Relaxed point defects in Lu2Ni2Sc (R-3)

Each is one defect in a periodic cell, named by the atoms that it adds and removes. Nearby atoms may have rearranged, and its site needn't be the most stable one. Unless it was free, the lattice is the bulk crystal's, which may come from another functional.

One interstitial H atom (HLu6Ni6Sc3), relaxed in r2SCAN with the lattice free:
16
Lattice="-4.0782 2.3546 5.0822 -4.0782 -2.3545 -5.0821 0 -4.7091 5.0822" pbc="T T T"
H -4.072 -2.372 -5.051
Sc -4.072 -2.372 -0.534
Ni -2.529 -4.117 1.009
Ni -6.354 -2.835 1.009
Ni -3.331 -0.164 1.009
Lu -4.977 -5.275 1.468
Lu -1.105 -1.705 1.468
Lu -6.133 -0.137 1.468
Sc -4.072 -2.372 2.572
Lu -2.01 -4.608 3.676
Lu -7.038 -3.039 3.676
Lu -3.166 0.531 3.676
Ni -4.812 -4.581 4.134
Ni -1.789 -1.909 4.134
Ni -5.614 -0.627 4.134
Sc -4.072 -2.372 5.678
